Relaxed crystal structures

Lu2Co3Ga9 (Cmcm), relaxed in r2SCAN:
{"group": "Cmcm", "cell": {"a": 12.514, "b": 7.242, "c": 9.26}, "sites": [["Lu", "8g", 0.1648, 0.1674, 0.25], ["Co", "4a", 0, 0, 0], ["Co", "8e", 0.3288, 0, 0], ["Ga", "4c", 0, 0.8798, 0.25], ["Ga", "8f", 0, 0.3342, 0.0614], ["Ga", "8g", 0.1075, 0.5574, 0.25], ["Ga", "16h", 0.1669, 0.1669, 0.5716]]}

Y2Co3Al9 (Cmcm), relaxed in r2SCAN:
{"group": "Cmcm", "cell": {"a": 12.646, "b": 7.431, "c": 9.241}, "sites": [["Y", "8g", 0.1597, 0.1675, 0.25], ["Co", "4a", 0, 0, 0], ["Co", "8e", 0.329, 0, 0], ["Al", "4c", 0, 0.8736, 0.25], ["Al", "8f", 0, 0.3321, 0.0374], ["Al", "8g", 0.1073, 0.5538, 0.25], ["Al", "16h", 0.1688, 0.1667, 0.5711]]}

La2Rh3Al9 (Cmcm), relaxed in r2SCAN:
{"group": "Cmcm", "cell": {"a": 13.162, "b": 7.739, "c": 9.625}, "sites": [["La", "8g", 0.1612, 0.1669, 0.25], ["Rh", "4a", 0, 0, 0], ["Rh", "8e", 0.3293, 0, 0], ["Al", "4c", 0, 0.8657, 0.25], ["Al", "8f", 0, 0.3345, 0.0362], ["Al", "8g", 0.1027, 0.5572, 0.25], ["Al", "16h", 0.1659, 0.1702, 0.5733]]}

La2Co3Al9 (Cmcm), relaxed in r2SCAN:
{"group": "Cmcm", "cell": {"a": 12.891, "b": 7.617, "c": 9.448}, "sites": [["La", "8g", 0.1581, 0.1708, 0.25], ["Co", "4a", 0, 0, 0], ["Co", "8e", 0.3316, 0, 0], ["Al", "4c", 0, 0.8709, 0.25], ["Al", "8f", 0, 0.3325, 0.0201], ["Al", "8g", 0.1066, 0.5611, 0.25], ["Al", "16h", 0.1685, 0.166, 0.571]]}

Y2Co3Al9 (C2/c), relaxed in r2SCAN:
{"group": "C2/c", "cell": {"a": 12.806, "b": 7.326, "c": 10.21, "beta": 114.78}, "sites": [["Y", "8f", 0.1698, 0.4166, 0.2494], ["Co", "4c", 0.25, 0.25, 0], ["Co", "8f", 0.5858, 0.2433, 0.0011], ["Al", "4e", 0, 0.135, 0.25], ["Al", "8f", 0.1056, 0.8135, 0.2473], ["Al", "8f", 0.0978, 0.0855, 0.043], ["Al", "8f", 0.0602, 0.4191, 0.9294], ["Al", "8f", 0.2269, 0.9164, 0.9328]]}

Lu2Rh3Al9 (Cmcm), relaxed in r2SCAN:
{"group": "Cmcm", "cell": {"a": 12.883, "b": 7.526, "c": 9.331}, "sites": [["Lu", "8g", 0.1607, 0.1666, 0.25], ["Rh", "4a", 0, 0, 0], ["Rh", "8e", 0.3275, 0, 0], ["Al", "4c", 0, 0.8717, 0.25], ["Al", "8f", 0, 0.3324, 0.0503], ["Al", "8g", 0.1058, 0.5542, 0.25], ["Al", "16h", 0.1678, 0.1678, 0.5756]]}

Nd2Co3Al9 (Cmcm), relaxed in r2SCAN:
{"group": "Cmcm", "cell": {"a": 12.775, "b": 7.515, "c": 9.398}, "sites": [["Nd", "8g", 0.1601, 0.1682, 0.25], ["Co", "4a", 0, 0, 0], ["Co", "8e", 0.33, 0, 0], ["Al", "4c", 0, 0.8711, 0.25], ["Al", "8f", 0, 0.3331, 0.033], ["Al", "8g", 0.1059, 0.556, 0.25], ["Al", "16h", 0.1678, 0.1674, 0.5699]]}

La2Rh3Ga9 (Cmcm), relaxed in r2SCAN:
{"group": "Cmcm", "cell": {"a": 13.168, "b": 7.664, "c": 9.682}, "sites": [["La", "8g", 0.1651, 0.1661, 0.25], ["Rh", "4a", 0, 0, 0], ["Rh", "8e", 0.3298, 0, 0], ["Ga", "4c", 0, 0.8687, 0.25], ["Ga", "8f", 0, 0.3374, 0.0572], ["Ga", "8g", 0.1016, 0.5598, 0.25], ["Ga", "16h", 0.1637, 0.1709, 0.5749]]}

Pr2Co3Al9 (Cmcm), relaxed in r2SCAN:
{"group": "Cmcm", "cell": {"a": 12.81, "b": 7.539, "c": 9.441}, "sites": [["Pr", "8g", 0.16, 0.1683, 0.25], ["Co", "4a", 0, 0, 0], ["Co", "8e", 0.3303, 0, 0], ["Al", "4c", 0, 0.8702, 0.25], ["Al", "8f", 0, 0.3333, 0.0314], ["Al", "8g", 0.1056, 0.5567, 0.25], ["Al", "16h", 0.1676, 0.1676, 0.5696]]}
